Relaxed point defects in SiHg2S4 (I-4)

Each is one defect in a periodic cell, named by the atoms that it adds and removes. Nearby atoms may have rearranged, and its site needn't be the most stable one. Unless it was free, the lattice is the bulk crystal's, which may come from another functional.

P in place of one S atom (Hg16PS31Si8, charge -1), relaxed in r2SCAN+rVV10:
56
Lattice="-10.8657 0 0 0 -10.8657 0 -5.4329 -5.4329 10.7414" pbc="T T T"
Si -10.859 -5.435 0.037
Si -5.43 -5.429 0.028
Si -10.834 -10.868 0.064
Hg -8.287 -8.35 0.131
S -4.079 -9.868 1.348
S -6.805 -6.417 1.298
S -6.762 -1.012 1.295
S -1.387 -1.019 1.325
S -1.346 -6.396 1.381
S -4.064 -4.456 1.355
S -9.509 -4.42 1.354
P -9.394 -10.039 1.517
Hg -10.796 -8.27 2.411
Hg -5.445 -8.103 2.595
Hg -10.87 -2.686 2.633
Hg -5.412 -2.705 2.619
S -7.15 -4.009 4.044
S -3.72 -12.253 4.06
S -9.15 -12.25 4.071
S -12.63 -9.413 4.061
S -7.134 -9.427 4.067
S -9.171 -6.822 4.06
S -3.74 -6.82 4.069
S -12.584 -4.015 4.062
Hg -10.913 -10.816 5.252
Hg -5.436 -10.844 5.323
Hg -10.889 -5.466 5.301
Hg -5.463 -5.428 5.318
Si -13.585 -13.573 5.415
Si -8.15 -13.579 5.415
Si -13.609 -8.141 5.432
Si -8.16 -8.112 5.406
S -12.224 -12.571 6.717
S -6.789 -12.589 6.731
S -9.504 -9.142 6.708
S -6.8 -7.149 6.745
S -9.508 -3.711 6.709
S -4.069 -3.712 6.717
S -4.087 -9.14 6.755
S -12.259 -7.145 6.751
Hg -13.584 -10.872 8.044
Hg -8.14 -10.841 8.003
Hg -8.13 -5.388 8.035
Hg -13.554 -5.378 8.088
S -6.418 -14.971 9.442
S -11.807 -14.93 9.401
S -9.844 -12.168 9.423
S -11.84 -9.532 9.408
S -6.42 -9.545 9.421
S -9.852 -6.752 9.4
S -15.328 -6.749 9.376
S -15.27 -12.178 9.453
Hg -13.617 -8.148 10.621
Si -10.846 -16.282 10.732
Hg -8.12 -13.559 10.707
Hg -8.158 -8.163 10.673

P in place of one S atom (Hg16PS31Si8, charge +1), relaxed in r2SCAN+rVV10:
56
Lattice="-10.8657 0 0 0 -10.8657 0 -5.4329 -5.4329 10.7414" pbc="T T T"
Hg -2.847 -2.562 0.006
Hg -2.679 -8.129 0.134
Si -10.893 -5.463 0.103
Si -5.418 -5.443 0.069
P -9.057 -10.001 0.971
S -7.416 -11.36 1.201
S -6.838 -6.392 1.32
S -1.236 -0.952 1.291
S -4.277 -9.854 1.374
S -4.021 -4.466 1.361
S -9.525 -4.45 1.413
S -1.061 -6.715 1.48
Hg -10.303 -8.626 2.679
Hg -5.499 -8.036 2.697
Hg -10.847 -2.67 2.678
Hg -5.257 -3.136 3.08
S -12.529 -9.428 3.942
S -3.721 -12.249 3.996
S -3.713 -6.769 4.04
S -12.575 -4.005 4.036
S -9.137 -12.244 4.098
S -7.125 -9.432 4.149
S -9.12 -6.866 4.11
S -7.233 -4.121 4.123
Hg -5.447 -10.906 5.341
Hg -10.875 -10.802 5.313
Si -13.54 -8.139 5.319
Hg -10.889 -5.461 5.258
Si -13.565 -13.552 5.39
Si -8.168 -13.581 5.452
Si -8.152 -8.154 5.513
Hg -5.449 -5.569 5.49
S -4.046 -9.133 6.617
S -12.218 -12.544 6.694
S -12.197 -7.187 6.683
S -9.558 -3.716 6.716
S -4.068 -3.683 6.688
S -6.786 -12.622 6.759
S -9.51 -9.168 6.8
S -6.863 -7.157 6.892
Hg -13.495 -10.745 7.949
Hg -13.516 -5.409 7.935
Hg -8.11 -10.883 8.059
Hg -8.269 -5.377 8.128
S -11.85 -14.754 9.181
S -15.293 -6.877 9.179
S -15.341 -12.004 9.3
S -6.397 -14.992 9.439
S -9.815 -12.197 9.5
S -11.801 -9.505 9.454
S -6.552 -9.543 9.595
S -10.106 -6.668 9.554
Hg -13.657 -13.419 10.464
Hg -13.766 -8.351 10.519
Si -16.201 -5.575 10.585
Si -11.105 -16.012 10.692

P in place of one S atom (Hg16PS31Si8, atomic moments summing to 0.6 μB), relaxed in r2SCAN+rVV10:
56
Lattice="-10.8657 0 0 0 -10.8657 0 -5.4329 -5.4329 10.7414" pbc="T T T"
Si -5.44 -10.845 0.005
Si -5.408 -5.419 0.035
Si -10.858 -5.468 0.067
P -9.434 -9.785 1.266
S -6.771 -6.396 1.34
S -6.853 -0.957 1.292
S -4.094 -9.882 1.355
S -1.319 -6.472 1.401
S -9.5 -4.453 1.371
S -4.084 -4.416 1.375
S -1.344 -1.019 1.351
Hg -10.812 -8.302 2.631
Hg -5.419 -8.117 2.638
Hg -5.481 -2.678 2.637
Hg -10.859 -2.735 2.66
S -3.735 -12.254 4.037
S -7.162 -9.43 4.049
S -7.179 -4.017 4.041
S -9.171 -12.235 4.059
S -12.641 -9.452 4.075
S -9.176 -6.813 4.07
S -3.731 -6.806 4.07
S -12.607 -4.025 4.051
Hg -10.908 -10.835 5.321
Hg -5.45 -10.848 5.303
Hg -10.911 -5.447 5.312
Hg -5.468 -5.417 5.32
Si -8.161 -13.563 5.401
Si -2.737 -13.571 5.401
Si -8.166 -8.121 5.412
Si -2.746 -8.133 5.431
S -12.245 -12.585 6.721
S -6.792 -12.59 6.719
S -9.507 -9.14 6.723
S -4.105 -9.139 6.734
S -12.251 -7.157 6.749
S -6.804 -7.148 6.742
S -9.524 -3.692 6.705
S -4.087 -3.704 6.714
Hg -13.601 -10.857 8.016
Hg -8.137 -10.851 8
Hg -13.584 -5.393 8.047
Hg -8.179 -5.406 7.995
S -11.793 -14.953 9.347
S -6.418 -15.002 9.434
S -15.277 -12.194 9.445
S -9.836 -12.173 9.437
S -11.836 -9.548 9.398
S -15.308 -6.811 9.353
S -9.863 -6.754 9.433
S -6.425 -9.577 9.454
Hg -13.598 -8.205 10.633
Hg -13.512 -13.6 10.708
Hg -8.128 -13.583 10.71
Hg -8.152 -8.165 10.688
Si -16.293 -5.519 10.734
